Relaxed structures from a DFT study of interstitial H near the interface of amorphous SiO2 on amorphous InGaZnO4 (model 2)

They can include metastable forms and reference structures, such as a clean host or a free molecule. Learned potentials proposed many of the starting structures, and made any amorphous part.

A periodic cell (Ga20HIn20O150Si35Zn20, charge +1), relaxed in r2SCAN:
246
Lattice="11 0 0 0 11 0 0 0 26.7144" pbc="T T T"
In 8.331 5.743 0.033
O 1.318 7.006 0.013
In 0.021 9.034 0.024
O 6.94 1.372 0.07
Zn 8.927 1.049 0.164
O 3.518 9.086 0.161
Zn 10.542 3.396 0.518
O 7.207 3.904 0.481
O 6.722 6.917 0.731
Zn 5.848 0.119 0.94
O 6.822 9.473 0.924
O 9.743 10.496 0.949
Ga 2.519 10.553 1.107
O 9.843 7.725 1.223
Zn 2.733 7.623 1.295
Zn 2.146 2.674 1.555
O 9.403 2.32 1.707
Zn 0.027 6.236 1.685
O 4.021 6.297 1.733
O 4.208 0.064 1.81
O 1.438 9.189 1.816
O 0.779 4.183 1.873
O 9.056 5.329 2.034
O 1.565 0.915 2.083
In 8.598 9.135 2.198
Zn 10.532 0.756 2.364
In 7.886 3.509 2.547
In 5.789 6.736 2.613
O 3.335 3.393 2.799
O 1.459 6.791 2.927
O 6.558 2.037 3.246
In 2.94 5.348 3.294
O 7.526 7.713 3.447
Ga 4.516 10.278 3.497
O 8.952 10.802 3.464
O 6.811 5.137 3.648
Ga 1.527 8.539 3.645
Zn 4.69 2.41 3.651
O 3.462 8.793 3.731
In 0.118 3.683 3.791
Ga 8.625 6.067 3.763
O 6.316 10.24 3.829
Ga 7.423 0.689 4.188
Zn 1.854 0.827 4.159
O 0.118 1.686 4.199
O 3.786 0.692 4.426
O 9.18 4.091 4.363
O 4.494 6.375 4.446
O 10.01 6.854 4.611
O 0.847 10.027 4.6
Zn 10.064 0.134 5.081
O 1.58 4.661 5.058
Zn 6.902 8.736 5.144
O 4.507 3.717 5.274
Ga 5.764 5.174 5.299
O 1.756 7.809 5.54
Ga 3.695 7.819 5.482
O 8.459 1.347 5.604
H 5.371 2.252 5.747
O 4.99 9.146 5.997
Ga 2.81 3.619 6.081
O 6.642 6.778 6.145
O 5.771 1.496 6.234
In 0.23 6.349 6.173
O 8.324 9.602 6.157
O 2.365 1.808 6.282
In 9.012 3.292 6.346
In 4.106 0.205 6.52
O 6.984 4.233 6.461
Ga 1.009 9.501 6.454
O 10.881 0.037 6.899
O 3.949 6.775 7.043
O 9.505 5.297 7.184
Zn 8.301 0.396 7.349
O 10.892 3.065 7.313
O 2.584 9.934 7.282
Ga 0.862 1.516 7.396
Ga 7.698 5.816 7.355
Zn 5.565 7.817 7.484
O 10.866 8.327 7.484
Zn 6.33 2.769 7.63
Ga 9.037 8.786 7.618
O 2.992 4.128 7.822
O 8.164 2.247 8.151
O 1.079 6.051 8.181
Ga 2.992 5.963 8.357
O 8.157 7.392 8.405
O 4.395 0.614 8.606
Zn 10.928 4.503 8.659
O 8.446 10.102 8.832
Zn 3.349 2.524 8.872
O 1.656 1.481 9.046
O 7.173 5.212 9.102
O 5.413 8.739 9.086
O 5.42 3.029 9.239
In 3.527 9.702 9.165
Ga 0.671 7.812 9.256
O 2.574 7.737 9.545
O 4.161 5.75 9.829
Ga 8.704 6.154 9.847
Ga 8.649 2.669 9.891
Ga 5.657 4.675 10.026
O 10.023 1.484 10.15
O 0.54 9.569 10.061
Zn 9.865 10.546 10.108
O 9.495 4.373 10.168
O 10.318 7.066 10.232
In 7.018 8.924 10.353
Ga 0.748 1.996 10.537
In 5.133 1.265 10.553
O 1.03 3.826 10.844
O 3.536 2.57 10.872
Ga 3.705 7.082 11.144
O 3.522 10.586 11.074
O 7.416 2.148 11.164
O 7.882 7.095 11.215
O 6.106 10.609 11.356
O 8.728 9.719 11.561
Ga 2.716 3.934 11.688
O 5.873 4.738 11.847
In 1.59 10.116 11.772
Zn 10.588 4.671 11.938
O 5.318 7.857 11.88
O 0.928 1.099 12.117
O 2.986 5.697 12.255
In 9.663 7.937 12.282
O 2.721 8.27 12.282
In 7.641 0.398 12.474
Zn 6.954 3.378 12.707
In 6.702 6.411 12.829
In 4.406 9.615 12.805
O 10.793 6.303 12.858
Zn 1.478 7.05 13.197
O 0.322 9.057 13.32
O 6.158 1.825 13.481
O 2.599 3.43 13.455
O 8.104 4.747 13.535
O 10.356 3.47 13.619
O 2.463 10.476 13.818
O 9.018 0.739 13.859
In 0.961 2.106 13.911
O 8.172 7.591 13.861
O 5.615 10.465 14.219
In 3.489 5.084 14.283
O 5.29 6.238 14.445
Si 1.152 9.853 14.507
Si 9.192 4.107 14.588
Si 5.613 0.987 14.773
O 0.191 0.076 15.01
O 2.186 6.515 15.083
O 4.159 1.532 15.25
Si 9.548 10.998 15.16
O 8.303 3.038 15.426
Si 8.18 8.125 15.389
O 8.98 9.514 15.351
O 4.035 8.251 15.64
Si 5.31 7.253 15.746
O 1.645 2.474 15.756
O 9.867 5.027 15.759
O 6.615 8.161 15.837
O 1.442 8.918 15.783
O 6.616 1.155 16.048
Si 2.53 7.769 16.072
Si 3.173 2.418 16.154
O 3.889 3.991 16.164
O 9.212 0.809 16.506
Si 7.999 1.869 16.496
O 8.893 7.254 16.526
O 5.099 6.232 16.986
Si 9.408 5.842 17.09
Si 4.652 4.751 17.444
O 2.552 7.495 17.646
O 3.184 1.963 17.691
O 5.916 3.89 17.87
O 8.231 5.081 17.897
O 7.986 2.435 18.004
O 10.568 6.158 18.171
O 0.754 0.788 18.403
Si 7.404 3.842 18.513
O 3.622 4.838 18.657
Si 2.02 1.779 18.792
Si 2.57 7.92 19.208
O 9.863 9.777 19.244
O 1.392 3.193 19.259
O 2.982 9.461 19.447
Si 10.85 0.057 19.55
Si 10.853 6.552 19.724
O 1.12 7.545 19.789
O 2.883 1.088 19.982
O 3.635 7.047 20.034
O 7.379 3.868 20.121
Si 3.789 5.455 20.155
O 9.911 1.142 20.331
O 9.677 7.428 20.434
O 0.126 5.157 20.523
Si 2.547 10.605 20.52
Si 9.281 8.993 20.589
O 0.949 10.514 20.626
Si 1.256 3.997 20.657
O 5.258 5.242 20.713
O 2.655 4.732 21.042
O 7.688 9.046 20.953
Si 6.488 4.439 21.347
Si 9.364 0.6 21.766
O 0.969 2.873 21.785
O 9.803 9.991 21.821
O 7.74 0.54 21.868
O 3.187 10.46 21.968
O 5.852 3.229 22.209
O 7.344 5.46 22.227
Si 7.233 10.008 22.209
O 5.646 9.837 22.33
O 9.992 1.535 22.922
Si 4.392 10.581 23.008
Si 0.424 2.26 23.161
O 8.795 7.415 23.341
O 4.876 1.075 23.373
O 9.625 5.012 23.394
Si 8.251 5.888 23.485
Si 5.299 2.609 23.569
O 7.854 9.754 23.701
O 1.341 1.185 23.984
O 3.935 3.33 24.144
O 0.441 3.46 24.238
O 0.952 5.989 24.344
Si 8.873 8.672 24.358
O 3.858 9.894 24.364
Si 10.769 4.889 24.496
O 6.452 2.821 24.703
O 10.329 9.145 24.807
O 7.518 5.642 24.875
O 3.19 7.339 24.895
Si 3.988 8.668 25.391
Si 2.075 6.31 25.462
O 5.573 8.346 25.468
Si 1.16 1.216 25.603
Si 3.457 3.456 25.677
O 8.163 8.2 25.773
O 2.79 4.902 25.938
O 10.2 4.907 26.044
O 10.723 1.741 26.142
O 2.321 2.333 26.199
O 1.52 10.773 26.236
Si 6.348 2.849 26.321
Si 6.748 8.265 26.539
O 4.738 3.069 26.631

A periodic cell (Ga20HIn20O150Si35Zn20, charge +1), relaxed in r2SCAN:
246
Lattice="11 0 0 0 11 0 0 0 26.7144" pbc="T T T"
O 6.989 1.431 0.074
In 8.44 5.83 0.067
O 3.522 9.057 0.15
Zn 9.009 1.092 0.195
O 7.276 3.955 0.474
Zn 10.663 3.463 0.62
O 6.755 6.952 0.758
Zn 5.844 0.189 0.892
O 6.797 9.512 0.878
O 9.761 10.474 0.942
Ga 2.532 10.522 1.127
Zn 2.693 7.566 1.241
O 9.787 7.68 1.172
Zn 2.302 2.573 1.685
O 3.993 6.253 1.702
O 4.216 0.063 1.791
O 9.479 2.318 1.795
O 1.43 9.174 1.819
O 0.933 4.068 2.023
O 9.067 5.319 2.092
In 8.55 9.086 2.122
O 1.614 0.861 2.215
Zn 10.775 6.438 2.27
Zn 10.601 0.672 2.414
In 7.887 3.498 2.513
In 5.75 6.692 2.598
O 3.494 3.335 2.916
O 1.511 6.824 2.926
O 6.529 1.99 3.084
In 2.871 5.26 3.209
O 7.516 7.669 3.461
Ga 4.537 10.286 3.465
O 9.033 10.677 3.457
O 6.768 5.085 3.647
Ga 1.611 8.575 3.645
O 3.521 8.779 3.721
O 6.348 10.184 3.725
Ga 7.488 0.621 3.825
In 0.069 3.55 3.833
Ga 8.527 5.991 3.842
Zn 4.792 2.398 3.938
Zn 1.851 0.816 4.324
O 0.02 1.575 4.321
O 9.146 4.069 4.396
O 4.453 6.293 4.422
O 10.106 6.739 4.405
O 3.877 0.654 4.513
O 0.884 9.997 4.622
O 1.552 4.624 5.063
Zn 6.928 8.748 5.128
Zn 9.91 0.007 5.233
Ga 5.731 5.163 5.322
O 8.233 1.457 5.363
O 4.569 3.647 5.515
O 1.797 7.775 5.543
Ga 3.729 7.755 5.464
H 7.288 1.356 5.842
O 5.051 9.069 5.963
Ga 2.784 3.607 6.109
In 0.26 6.324 6.111
O 6.666 6.768 6.105
O 2.319 1.795 6.243
O 8.339 9.684 6.167
In 9.005 3.273 6.383
O 7.017 4.243 6.432
In 4.266 0.119 6.545
Ga 1.065 9.486 6.459
O 6.156 1.04 6.559
O 10.917 10.985 6.917
O 3.994 6.709 7.035
O 9.539 5.319 7.101
O 10.862 3.042 7.344
Ga 7.731 5.829 7.32
O 2.66 9.899 7.259
Ga 0.842 1.494 7.391
Zn 6.139 2.807 7.424
Zn 5.584 7.784 7.49
O 10.871 8.326 7.454
Zn 7.633 0.279 7.603
Ga 9.065 8.85 7.626
O 2.873 4.113 7.862
O 8.095 2.231 8.093
O 1.073 6.076 8.167
Ga 2.979 5.957 8.35
O 8.199 7.403 8.346
O 4.336 0.646 8.63
Zn 10.961 4.509 8.655
Zn 3.303 2.507 8.884
O 8.354 10.06 8.896
O 5.424 8.806 9.034
O 1.611 1.463 9.056
O 5.394 3.07 9.131
O 7.168 5.255 9.061
Ga 0.656 7.81 9.238
In 3.51 9.717 9.183
O 2.56 7.752 9.544
Ga 8.595 2.678 9.815
O 4.16 5.777 9.812
Ga 8.698 6.171 9.819
Ga 5.65 4.685 9.968
O 9.472 4.372 10.123
O 0.488 9.566 10.057
Zn 9.816 10.555 10.127
O 9.952 1.488 10.168
O 10.314 7.058 10.226
In 6.961 8.909 10.402
In 5.182 1.326 10.513
Ga 0.681 1.994 10.528
O 1.01 3.82 10.826
O 3.578 2.606 10.865
O 7.351 2.148 11.103
Ga 3.685 7.086 11.141
O 3.487 10.592 11.08
O 7.873 7.096 11.199
O 6.074 10.632 11.349
O 8.698 9.72 11.59
Ga 2.696 3.929 11.677
O 5.883 4.747 11.79
In 1.56 10.117 11.761
Zn 10.562 4.671 11.916
O 5.312 7.879 11.854
O 0.897 1.102 12.107
O 2.976 5.693 12.243
In 9.65 7.937 12.277
O 2.711 8.269 12.288
In 7.613 0.406 12.476
Zn 6.937 3.387 12.672
O 10.781 6.3 12.844
In 6.69 6.405 12.812
In 4.377 9.643 12.802
Zn 1.46 7.052 13.195
O 0.308 9.055 13.315
O 2.571 3.432 13.444
O 6.156 1.847 13.478
O 8.087 4.743 13.517
O 10.341 3.478 13.609
O 9 0.765 13.849
O 2.439 10.489 13.811
In 0.938 2.106 13.905
O 8.162 7.575 13.853
O 5.611 10.486 14.205
In 3.46 5.083 14.28
O 5.267 6.238 14.419
Si 1.132 9.858 14.502
Si 9.177 4.116 14.578
Si 5.604 1.007 14.767
O 0.166 0.079 15
Si 9.521 0.01 15.147
O 2.166 6.518 15.083
O 4.146 1.543 15.236
O 8.945 9.526 15.316
O 8.295 3.05 15.427
Si 8.166 8.127 15.376
O 4.022 8.253 15.617
O 1.631 2.475 15.748
O 9.845 5.048 15.744
Si 5.293 7.25 15.724
O 6.6 8.155 15.817
O 1.428 8.925 15.776
O 6.598 1.177 16.047
Si 3.158 2.421 16.149
Si 2.518 7.777 16.066
O 3.872 3.995 16.161
O 9.189 0.812 16.498
Si 7.985 1.885 16.498
O 8.891 7.277 16.522
O 5.082 6.232 16.964
Si 9.395 5.857 17.082
Si 4.64 4.755 17.44
O 2.554 7.515 17.642
O 3.176 1.964 17.684
O 5.906 3.898 17.87
O 8.211 5.099 17.883
O 7.979 2.452 18.005
O 10.556 6.155 18.168
O 0.757 0.79 18.407
Si 7.395 3.86 18.516
O 3.619 4.848 18.659
Si 2.023 1.781 18.797
Si 2.566 7.928 19.208
O 9.87 9.782 19.247
O 1.397 3.193 19.27
O 2.984 9.466 19.459
Si 10.857 0.059 19.558
Si 10.849 6.551 19.721
O 1.112 7.55 19.776
O 2.893 1.091 19.981
O 3.627 7.054 20.035
O 7.378 3.898 20.124
Si 3.791 5.463 20.16
O 9.924 1.145 20.344
O 9.671 7.428 20.429
O 0.133 5.159 20.523
Si 2.554 10.613 20.532
Si 9.282 8.995 20.588
O 0.956 10.52 20.634
Si 1.263 3.997 20.669
O 5.264 5.268 20.715
O 7.688 9.062 20.945
O 2.663 4.735 21.048
Si 6.487 4.458 21.359
Si 9.387 0.596 21.782
O 0.987 2.871 21.799
O 9.81 9.983 21.824
O 7.764 0.554 21.878
O 3.184 10.483 21.986
O 5.835 3.247 22.207
Si 7.234 10.027 22.201
O 7.334 5.459 22.27
O 5.645 9.879 22.312
O 10.036 1.508 22.943
Si 4.399 10.614 23.016
Si 0.458 2.255 23.183
O 8.809 7.413 23.348
O 4.878 1.106 23.387
O 9.617 4.991 23.423
Si 8.258 5.888 23.518
Si 5.3 2.641 23.583
O 7.843 9.75 23.691
O 1.382 1.206 24.034
O 3.942 3.363 24.171
O 0.461 3.458 24.251
O 0.946 5.988 24.297
Si 8.874 8.683 24.35
O 3.89 9.928 24.382
Si 10.778 4.88 24.512
O 6.468 2.861 24.701
O 3.21 7.357 24.799
O 10.325 9.168 24.797
O 7.556 5.677 24.93
Si 2.073 6.362 25.394
O 5.57 8.31 25.445
Si 3.991 8.666 25.369
Si 1.209 1.266 25.655
Si 3.479 3.519 25.709
O 8.163 8.228 25.772
O 2.782 4.959 25.928
O 10.243 4.892 26.068
O 10.784 1.801 26.215
O 2.379 2.368 26.262
Si 6.393 2.913 26.321
O 1.545 10.814 26.282
Si 6.737 8.273 26.521
O 4.785 3.16 26.646
O 1.33 7.136 26.607
In 0.047 8.995 26.711

A periodic cell (Ga20HIn20O150Si35Zn20, charge +2, net moment 1 μB), relaxed in r2SCAN:
246
Lattice="11 0 0 0 11 0 0 0 26.7144" pbc="T T T"
In 8.383 5.748 0.043
O 1.353 6.986 0.013
O 6.965 1.363 0.108
Zn 8.956 1.029 0.174
O 3.556 9.067 0.154
Zn 10.584 3.364 0.544
O 7.25 3.893 0.496
O 6.744 6.899 0.717
Zn 5.846 0.079 0.898
O 6.843 9.45 0.901
O 9.773 10.457 0.921
Ga 2.553 10.527 1.106
O 9.869 7.662 1.153
Zn 2.768 7.611 1.285
Zn 2.244 2.652 1.593
Zn 0.083 6.201 1.64
O 4.028 6.268 1.741
O 4.232 0.04 1.82
O 9.439 2.281 1.753
O 1.458 9.166 1.801
O 0.841 4.155 1.884
O 1.617 0.895 2.104
O 9.097 5.313 2.055
In 8.638 9.065 2.137
Zn 10.606 0.7 2.348
In 7.921 3.509 2.557
In 5.811 6.704 2.593
O 3.358 3.36 2.929
O 1.455 6.779 2.945
O 6.602 2.045 3.318
In 2.937 5.34 3.302
O 7.547 7.694 3.423
O 9.089 10.699 3.44
Ga 4.563 10.272 3.505
Ga 1.55 8.537 3.631
O 6.83 5.128 3.658
O 3.486 8.793 3.727
Zn 4.756 2.455 3.839
In 0.148 3.649 3.788
Ga 8.659 6.057 3.774
O 6.375 10.228 3.791
Ga 7.58 0.623 3.993
Zn 1.913 0.814 4.164
O 0.169 1.665 4.233
O 9.226 4.098 4.381
O 4.511 6.364 4.448
O 3.872 0.691 4.476
O 0.911 10.025 4.597
O 9.967 6.906 4.681
Zn 10.095 0.148 5.127
O 1.58 4.659 5.089
Zn 6.924 8.716 5.114
Ga 5.785 5.194 5.31
O 4.564 3.715 5.43
O 8.45 1.337 5.511
Ga 3.706 7.809 5.471
O 1.766 7.794 5.552
H 6.247 1.509 5.676
O 5.001 9.136 5.972
Ga 2.82 3.625 6.108
In 0.237 6.338 6.173
O 6.669 6.806 6.17
O 8.281 9.627 6.169
O 2.406 1.801 6.325
In 9.032 3.248 6.343
O 7.043 4.269 6.429
Ga 1.048 9.478 6.446
In 4.096 0.194 6.543
O 5.995 1.185 6.55
O 10.934 10.995 6.898
O 3.945 6.765 7.047
Zn 7.879 0.386 7.249
O 9.547 5.26 7.194
Ga 7.767 5.85 7.339
O 2.61 9.908 7.304
Ga 0.875 1.484 7.399
O 10.889 3.02 7.35
Zn 6.232 2.914 7.546
Zn 5.551 7.825 7.472
O 10.881 8.355 7.525
Ga 9.064 8.871 7.617
O 2.888 4.139 7.86
O 8.082 2.271 8.104
O 1.054 6.093 8.235
Ga 2.963 5.974 8.352
O 8.314 7.396 8.424
O 4.36 0.653 8.628
Zn 10.942 4.489 8.649
O 8.345 10.146 8.818
Zn 3.292 2.529 8.879
O 1.63 1.426 9.075
O 7.126 5.305 9.078
O 5.402 8.748 9.075
O 5.366 3.101 9.183
In 3.535 9.737 9.189
Ga 0.67 7.838 9.272
O 2.556 7.804 9.571
Ga 8.566 2.68 9.825
O 4.107 5.783 9.839
Ga 8.662 6.163 9.883
Ga 5.618 4.729 9.99
O 0.408 9.552 10.138
Zn 9.789 10.622 10.053
O 9.957 1.539 10.165
O 9.417 4.388 10.169
In 6.998 9.002 10.323
O 10.357 7.039 10.365
In 5.14 1.345 10.528
Ga 0.699 2.002 10.52
O 0.983 3.838 10.801
O 3.526 2.627 10.871
O 7.327 2.178 11.119
Ga 3.681 7.123 11.142
O 3.479 10.637 11.083
O 7.875 7.177 11.219
O 6.051 10.651 11.349
O 8.671 9.816 11.56
Ga 2.666 3.981 11.66
O 5.86 4.797 11.807
In 1.558 10.154 11.762
Zn 10.47 4.529 11.906
O 5.292 7.894 11.886
O 0.863 1.12 12.112
O 2.927 5.745 12.253
In 9.584 8.088 12.304
O 2.704 8.325 12.273
In 7.566 0.458 12.489
O 10.818 6.34 12.539
Zn 6.906 3.426 12.671
In 6.669 6.454 12.815
In 4.387 9.671 12.79
Zn 1.484 7.107 13.173
O 2.533 3.471 13.426
O 0.297 8.984 13.359
O 6.12 1.893 13.482
O 8.1 4.764 13.486
O 10.35 3.528 13.63
O 8.979 0.809 13.839
O 2.393 10.505 13.806
In 0.947 2.107 13.908
O 8.211 7.546 13.878
O 5.598 10.527 14.202
In 3.439 5.097 14.283
O 5.254 6.23 14.425
Si 1.107 9.861 14.52
Si 9.152 4.143 14.585
Si 5.575 1.046 14.771
O 0.129 0.083 14.979
O 2.109 6.556 15.038
Si 9.488 0.04 15.135
O 4.11 1.572 15.226
O 8.903 9.556 15.275
O 8.287 3.077 15.432
Si 8.155 8.145 15.391
O 3.995 8.245 15.604
O 1.606 2.504 15.749
O 9.812 5.124 15.711
Si 5.272 7.251 15.724
O 6.579 8.161 15.778
O 1.418 8.957 15.808
O 6.572 1.218 16.046
Si 2.491 7.786 16.065
Si 3.132 2.445 16.159
O 3.84 4.022 16.165
O 9.163 0.827 16.492
Si 7.966 1.907 16.503
O 8.876 7.331 16.562
O 5.067 6.248 16.973
Si 9.38 5.894 17.088
Si 4.63 4.766 17.445
O 2.535 7.48 17.629
O 3.161 1.972 17.682
O 5.907 3.907 17.831
O 8.201 5.117 17.87
O 7.979 2.47 18.006
O 10.559 6.163 18.155
O 0.747 0.791 18.403
Si 7.384 3.877 18.505
O 3.628 4.833 18.677
Si 2.012 1.778 18.801
Si 2.564 7.913 19.199
O 9.867 9.777 19.236
O 1.391 3.192 19.27
O 2.971 9.456 19.426
Si 10.851 0.055 19.556
Si 10.845 6.544 19.718
O 1.119 7.526 19.781
O 2.89 1.08 19.972
O 3.642 7.05 20.018
O 7.353 3.906 20.108
Si 3.78 5.459 20.177
O 9.915 1.138 20.341
O 9.67 7.424 20.418
O 0.101 5.146 20.511
Si 2.553 10.598 20.512
Si 9.281 8.99 20.579
O 0.955 10.511 20.625
Si 1.241 3.997 20.667
O 5.235 5.244 20.769
O 7.69 9.045 20.94
O 2.628 4.753 21.051
Si 6.484 4.441 21.366
Si 9.373 0.588 21.777
O 0.968 2.873 21.797
O 9.809 9.977 21.815
O 7.75 0.532 21.878
O 3.2 10.454 21.957
O 5.881 3.21 22.222
O 7.358 5.445 22.244
Si 7.24 9.999 22.204
O 5.654 9.822 22.325
O 10.014 1.507 22.939
Si 4.403 10.569 23.001
Si 0.441 2.242 23.173
O 8.82 7.392 23.334
O 4.896 1.056 23.381
O 9.642 4.983 23.417
Si 8.273 5.869 23.497
Si 5.329 2.587 23.582
O 7.865 9.731 23.692
O 1.369 1.174 23.998
O 3.967 3.311 24.16
O 0.459 3.433 24.262
Si 8.895 8.656 24.34
O 0.971 5.964 24.35
O 3.865 9.878 24.356
Si 10.791 4.863 24.514
O 6.478 2.793 24.725
O 10.353 9.132 24.779
O 7.549 5.631 24.895
O 3.208 7.321 24.886
O 5.592 8.322 25.442
Si 4.009 8.65 25.374
Si 2.103 6.286 25.456
Si 1.195 1.206 25.616
Si 3.49 3.442 25.69
O 8.188 8.19 25.76
O 2.819 4.885 25.945
O 10.241 4.883 26.072
O 10.759 1.721 26.173
O 2.36 2.316 26.225
O 1.553 10.758 26.243
Si 6.38 2.84 26.342
Si 6.767 8.242 26.512
O 4.769 3.069 26.657
In 0.058 9.009 26.698

A periodic cell (Ga20HIn20O150Si35Zn20, net moment 1 μB), relaxed in r2SCAN:
246
Lattice="11 0 0 0 11 0 0 0 26.7144" pbc="T T T"
O 6.979 1.419 0.074
In 8.45 5.816 0.072
O 3.543 9.048 0.135
Zn 9.008 1.082 0.17
O 7.272 3.94 0.469
Zn 10.662 3.458 0.599
O 6.752 6.928 0.728
Zn 5.87 0.159 0.908
O 6.814 9.488 0.884
O 9.768 10.468 0.903
Ga 2.562 10.514 1.099
Zn 2.689 7.56 1.237
O 9.793 7.675 1.164
O 9.474 2.309 1.737
Zn 2.275 2.601 1.651
O 3.997 6.255 1.685
O 4.244 0.041 1.799
O 1.442 9.179 1.797
O 0.925 4.085 1.992
O 1.636 0.862 2.136
O 9.064 5.301 2.079
In 8.574 9.098 2.14
Zn 10.772 6.44 2.286
Zn 10.618 0.696 2.352
In 7.893 3.47 2.514
In 5.75 6.701 2.584
O 3.527 3.36 2.816
O 1.525 6.835 2.914
In 2.893 5.269 3.216
O 6.603 1.981 3.253
O 7.518 7.659 3.442
O 9.096 10.694 3.435
Ga 4.579 10.284 3.487
O 6.751 5.082 3.635
Ga 1.625 8.59 3.63
O 3.531 8.792 3.712
In 0.081 3.624 3.838
Ga 8.508 5.975 3.826
O 6.389 10.202 3.775
Zn 4.785 2.427 3.862
Ga 7.582 0.603 4.003
Zn 1.907 0.825 4.224
O 0.132 1.629 4.234
O 9.117 4.035 4.372
O 4.45 6.317 4.42
O 10.113 6.686 4.375
O 3.889 0.677 4.491
O 0.924 10.03 4.614
Zn 10.078 0.126 5.149
O 1.585 4.633 5.066
Zn 6.886 8.698 5.125
Ga 5.717 5.159 5.31
O 4.542 3.661 5.443
O 8.421 1.306 5.531
O 1.78 7.791 5.528
Ga 3.712 7.763 5.469
H 6.267 1.454 5.731
O 4.998 9.1 5.981
Ga 2.8 3.603 6.12
In 0.257 6.321 6.108
O 6.64 6.76 6.117
O 8.298 9.589 6.127
O 2.362 1.773 6.298
In 8.989 3.232 6.352
O 6.992 4.233 6.436
Ga 1.036 9.471 6.458
In 4.086 0.161 6.564
O 5.995 1.137 6.602
O 10.924 10.988 6.919
O 3.966 6.717 7.045
O 9.514 5.305 7.1
Zn 7.888 0.364 7.278
O 10.868 3.037 7.317
Ga 7.711 5.818 7.332
O 2.603 9.867 7.314
Ga 0.847 1.493 7.415
O 10.847 8.309 7.45
Zn 5.556 7.801 7.487
Zn 6.222 2.881 7.588
Ga 9.033 8.828 7.603
O 2.905 4.11 7.871
O 8.09 2.264 8.122
O 1.061 6.069 8.177
Ga 2.97 5.953 8.367
O 8.171 7.399 8.376
O 4.321 0.627 8.649
Zn 10.902 4.52 8.607
O 8.364 10.127 8.8
Zn 3.298 2.513 8.915
O 1.606 1.471 9.083
O 7.151 5.233 9.083
O 5.4 8.749 9.079
O 5.371 3.057 9.232
Ga 0.648 7.806 9.237
In 3.508 9.692 9.21
O 2.552 7.731 9.566
Ga 8.606 2.689 9.839
O 4.137 5.757 9.846
Ga 8.683 6.176 9.836
Ga 5.639 4.695 10.024
O 0.511 9.572 10.044
Zn 9.841 10.565 10.023
O 9.476 4.389 10.134
O 9.962 1.498 10.175
O 10.301 7.075 10.241
In 7.014 8.96 10.328
In 5.132 1.283 10.557
Ga 0.685 2.006 10.558
O 3.528 2.57 10.909
O 1.006 3.821 10.886
O 7.38 2.179 11.14
O 3.498 10.59 11.108
Ga 3.668 7.088 11.158
O 7.855 7.122 11.202
O 6.099 10.62 11.37
O 8.737 9.746 11.53
Ga 2.693 3.931 11.708
O 5.86 4.756 11.847
In 1.552 10.122 11.771
Zn 10.557 4.694 11.921
O 5.276 7.862 11.901
O 0.885 1.099 12.133
O 2.955 5.7 12.27
In 9.646 7.959 12.262
O 2.68 8.275 12.3
In 7.674 0.434 12.424
Zn 6.931 3.393 12.703
In 6.68 6.437 12.82
In 4.383 9.627 12.82
O 10.752 6.314 12.87
Zn 1.441 7.053 13.202
O 0.29 9.07 13.338
O 6.173 1.82 13.482
O 2.587 3.438 13.482
O 8.082 4.763 13.54
O 10.335 3.478 13.622
O 2.436 10.492 13.83
O 8.997 0.756 13.87
In 0.943 2.118 13.919
O 8.151 7.619 13.857
In 3.476 5.104 14.285
O 5.574 10.466 14.255
O 5.283 6.244 14.459
Si 1.129 9.864 14.516
Si 9.174 4.121 14.585
Si 5.609 0.994 14.772
O 0.169 0.085 15.031
O 2.166 6.523 15.098
Si 9.527 0.015 15.168
O 4.159 1.567 15.238
O 8.283 3.062 15.437
Si 8.166 8.14 15.387
O 8.95 9.536 15.37
O 4.023 8.257 15.65
O 1.633 2.475 15.77
O 9.86 5.035 15.759
Si 5.299 7.261 15.755
O 1.428 8.931 15.794
O 6.607 8.163 15.857
O 6.6 1.172 16.059
Si 3.166 2.434 16.149
Si 2.515 7.78 16.078
O 3.873 4.011 16.176
O 9.197 0.832 16.514
Si 7.982 1.889 16.502
O 8.898 7.269 16.516
O 5.086 6.248 17.002
Si 9.404 5.856 17.082
Si 4.641 4.764 17.452
O 3.194 1.968 17.685
O 2.543 7.507 17.655
O 5.908 3.908 17.881
O 8.22 5.105 17.892
O 7.975 2.457 18.012
O 10.566 6.162 18.167
O 0.766 0.791 18.399
Si 7.399 3.867 18.517
O 3.62 4.846 18.674
Si 2.031 1.784 18.786
Si 2.565 7.926 19.217
O 9.879 9.779 19.235
O 1.403 3.198 19.256
Si 10.861 0.061 19.546
O 2.985 9.465 19.459
Si 10.852 6.55 19.721
O 1.114 7.549 19.796
O 2.895 1.094 19.976
O 3.628 7.054 20.047
O 7.385 3.909 20.126
Si 3.789 5.463 20.171
O 9.922 1.144 20.327
O 9.671 7.428 20.423
O 0.13 5.154 20.516
Si 2.555 10.617 20.527
Si 9.286 8.996 20.577
O 0.957 10.525 20.628
Si 1.261 3.993 20.659
O 5.26 5.264 20.731
O 7.691 9.064 20.928
O 2.655 4.735 21.053
Si 6.492 4.458 21.362
Si 9.385 0.599 21.766
O 0.981 2.855 21.772
O 9.812 9.987 21.81
O 7.761 0.553 21.857
O 3.188 10.485 21.979
O 5.856 3.232 22.197
Si 7.238 10.025 22.188
O 7.335 5.463 22.269
O 5.648 9.874 22.293
O 10.029 1.514 22.926
Si 4.406 10.609 23.007
Si 0.457 2.251 23.166
O 8.804 7.419 23.329
O 4.89 1.1 23.375
O 9.633 5.004 23.396
Si 8.27 5.891 23.512
Si 5.315 2.634 23.576
O 7.851 9.755 23.675
O 1.383 1.198 24.001
O 3.958 3.365 24.146
O 0.471 3.464 24.217
O 0.962 5.99 24.272
Si 8.881 8.684 24.339
O 3.9 9.919 24.367
Si 10.791 4.885 24.491
O 6.483 2.846 24.692
O 3.233 7.35 24.777
O 10.336 9.16 24.773
O 7.577 5.67 24.924
Si 2.088 6.363 25.373
O 5.592 8.318 25.427
Si 4.011 8.658 25.358
Si 1.22 1.252 25.628
Si 3.484 3.514 25.683
O 8.174 8.231 25.757
O 2.791 4.957 25.898
O 10.252 4.891 26.04
O 10.794 1.791 26.177
O 2.385 2.364 26.215
O 1.571 10.8 26.243
Si 6.394 2.901 26.315
Si 6.752 8.261 26.515
O 4.787 3.155 26.619
O 1.345 7.142 26.578
In 0.052 8.989 26.7
